Relaxed structures: Pnma YCuS2(100) on Cmcm SnSe(111)

3 cells of YCuS2(100) on 2 of SnSe(111), with [01-1] along [11-2]; the film is strained by +4.1% and −5.0% in the plane and +1.0% along its normal. The learned potential PET-MAD placed the film on the substrate, for up to three pairs of terminations. DFT then relaxed up to 6 Å on each side of the interface, with the rest of the substrate held and the rest of the film rigid, and the same atoms of each slab alone.

The interface (18 Cu, 36 S, 32 Se, 32 Sn and 18 Y atoms), relaxed in r2SCAN+rVV10:
136
Lattice="4.4897 6.0574 0 -7.5081 6.0574 0 0 0 56" pbc="T T F"
Se -5.468 6.882 7.025
Se 0.531 6.882 7.025
Sn -2.3 6.625 7.079
Sn 3.699 6.625 7.079
Se -0.886 3.263 7.601
Se -2.396 9.321 7.601
Sn -4.072 3.403 7.708
Sn 1.927 3.403 7.708
Sn -5.324 6.078 9.726
Sn 0.675 6.078 9.726
Se -2.487 6.287 9.834
Se 3.512 6.287 9.834
Sn -0.868 2.951 10.383
Se -5.496 8.689 10.413
Se 0.503 8.689 10.413
Sn -2.377 9.009 10.383
Sn -2.349 5.312 12.764
Sn 3.65 5.312 12.764
Se -5.349 5.55 12.825
Se 0.65 5.55 12.825
Se -0.84 1.876 13.434
Se -2.349 7.933 13.434
Sn -5.349 8.172 13.495
Sn 0.65 8.172 13.495
Sn -5.33 4.569 15.67
Sn 0.669 4.569 15.67
Se -2.33 4.807 15.731
Se -3.84 10.865 15.731
Se -5.33 7.191 16.34
Se 0.669 7.191 16.34
Sn -0.821 1.372 16.401
Sn -2.33 7.429 16.401
Sn -2.311 3.826 18.576
Se 0.688 4.065 18.637
Sn -3.82 9.884 18.576
Se -0.821 10.122 18.637
Se -2.311 6.448 19.246
Se 3.688 6.448 19.246
Sn -5.311 6.686 19.307
Sn 0.688 6.686 19.307
Sn 0.707 3.084 21.482
Se -2.292 3.322 21.543
Sn -0.802 9.141 21.482
Se -3.801 9.38 21.543
Se -5.292 5.705 22.152
Se 0.707 5.705 22.152
Sn -2.292 5.944 22.213
Sn 3.707 5.944 22.213
Sn -2.288 2.159 24.337
Se 0.874 2.5 24.449
Sn -3.779 8.227 24.408
Se -0.658 8.53 24.462
Se -2.162 4.814 25.155
Sn -5.264 5.051 25.174
Sn 0.672 5.095 25.166
Se -3.648 10.876 25.201
Se 2.438 7.54 26.992
Se -3.649 7.726 27.16
Sn 0.765 1.462 27.271
Sn -0.894 7.496 27.49
Sn -2.265 3.954 27.828
Sn -3.893 10.256 27.875
Se 0.882 4.082 28.047
Se -0.521 10.09 28.133
S -1.888 6.916 29.977
S -5.998 6.978 29.967
S 2.066 6.998 30.067
Y -3.994 5.427 30.733
Y 0.15 5.427 30.835
Y 4.042 5.563 30.996
S 2.051 3.927 32.149
S -1.985 3.954 32.107
Cu -5.88 7.704 32.102
Cu -1.831 7.707 32.09
S -1.481 10.008 32.127
Cu 2.146 7.699 32.195
S -3.88 6.899 33.101
S 0.108 6.917 33.197
S -0.361 0.916 33.281
Cu -0.028 3.221 33.269
Cu -3.517 9.201 33.303
Cu 0.46 9.24 33.284
Y -5.907 5.445 34.471
Y 2.069 5.447 34.485
Y -1.924 5.457 34.451
S -3.921 3.971 35.412
S 0.078 3.971 35.412
S -3.431 10.028 35.412
S -5.677 7 36.654
S -1.678 7 36.654
S 2.322 7 36.654
Y -0.162 2.423 37.606
Y -3.671 8.48 37.606
Y 0.329 8.48 37.606
Cu -5.764 6.161 38.76
Cu -1.764 6.161 38.76
Cu 2.235 6.161 38.76
S -2.104 3.874 38.923
S 1.895 3.874 38.923
S -1.614 9.932 38.923
S -0.207 0.867 39.909
S -3.716 6.925 39.909
S 0.283 6.925 39.909
Cu -4.057 4.638 40.071
Cu -0.057 4.638 40.071
Cu -3.566 10.696 40.071
Y -2.148 2.319 41.226
Y -5.657 8.376 41.226
Y -1.658 8.376 41.226
S -4.141 3.799 42.178
S -0.142 3.799 42.178
S -3.651 9.856 42.178
S -5.894 6.827 43.42
S -1.895 6.827 43.42
S 2.104 6.827 43.42
Y -3.894 5.356 44.368
Y 0.106 5.356 44.368
Y -3.403 11.414 44.368
Cu -5.862 7.639 45.543
Cu -1.863 7.639 45.543
Cu 2.136 7.639 45.543
S -1.924 3.87 45.653
S 2.076 3.87 45.653
S -1.433 9.927 45.653
S -0.347 0.863 46.671
S -3.856 6.92 46.671
S 0.144 6.92 46.671
Cu 0.064 3.146 46.921
Cu -3.445 9.203 46.921
Cu 0.554 9.203 46.921
Y -5.903 5.303 47.885
Y -1.904 5.303 47.885
Y 2.095 5.303 47.885
S -3.892 4.048 48.988
S 0.107 4.048 48.988
S -3.402 10.105 48.988

The strained slab of Pnma YCuS2(100) alone (18 Cu, 36 S and 18 Y atoms), relaxed in r2SCAN+rVV10:
72
Lattice="4.4897 6.0574 0 -7.5081 6.0574 0 0 0 33.6" pbc="T T F"
S -1.913 6.804 7.249
S 2.087 6.806 7.25
S -5.911 6.806 7.251
Y -3.901 5.526 8.328
Y 0.098 5.526 8.328
Y 4.098 5.529 8.328
Cu -5.88 7.68 9.337
Cu -1.885 7.681 9.333
Cu 2.111 7.681 9.336
S -1.945 3.901 9.527
S 2.054 3.902 9.528
S -1.455 9.959 9.527
S -0.373 0.9 10.572
S -3.881 6.957 10.571
S 0.117 6.957 10.571
Cu -3.928 3.19 10.673
Cu 0.072 3.19 10.672
Cu -3.436 9.246 10.673
Y -5.909 5.458 11.847
Y -1.909 5.457 11.847
Y 2.09 5.458 11.847
S -3.909 3.99 12.796
S 0.09 3.99 12.796
S -3.419 10.047 12.796
S -5.665 7.019 14.038
S -1.665 7.019 14.038
S 2.334 7.019 14.038
Y -0.15 2.442 14.991
Y -3.658 8.499 14.991
Y 0.341 8.499 14.991
Cu -5.751 6.18 16.145
Cu -1.752 6.18 16.145
Cu 2.247 6.18 16.145
S -2.092 3.893 16.307
S 1.907 3.893 16.307
S -1.602 9.95 16.307
S -0.195 0.886 17.294
S -3.704 6.943 17.294
S 0.295 6.943 17.294
Cu -4.044 4.657 17.456
Cu -0.045 4.657 17.456
Cu -3.554 10.714 17.456
Y -2.136 2.337 18.611
Y -5.645 8.395 18.611
Y -1.646 8.395 18.611
S -4.129 3.817 19.562
S -0.13 3.817 19.562
S -3.639 9.874 19.562
S -5.882 6.846 20.805
S -1.883 6.846 20.805
S 2.116 6.846 20.805
Y -3.881 5.375 21.753
Y 0.118 5.375 21.753
Y -3.391 11.432 21.753
Cu -5.85 7.658 22.927
Cu -1.851 7.658 22.927
Cu 2.148 7.657 22.927
S -1.912 3.889 23.038
S 2.088 3.889 23.038
S -1.421 9.946 23.038
S -0.335 0.881 24.056
S -3.844 6.939 24.056
S 0.156 6.939 24.056
Cu 0.076 3.164 24.305
Cu -3.433 9.222 24.305
Cu 0.566 9.222 24.305
Y -5.891 5.321 25.269
Y -1.892 5.321 25.269
Y 2.107 5.321 25.269
S -3.88 4.067 26.373
S 0.119 4.067 26.373
S -3.39 10.124 26.373
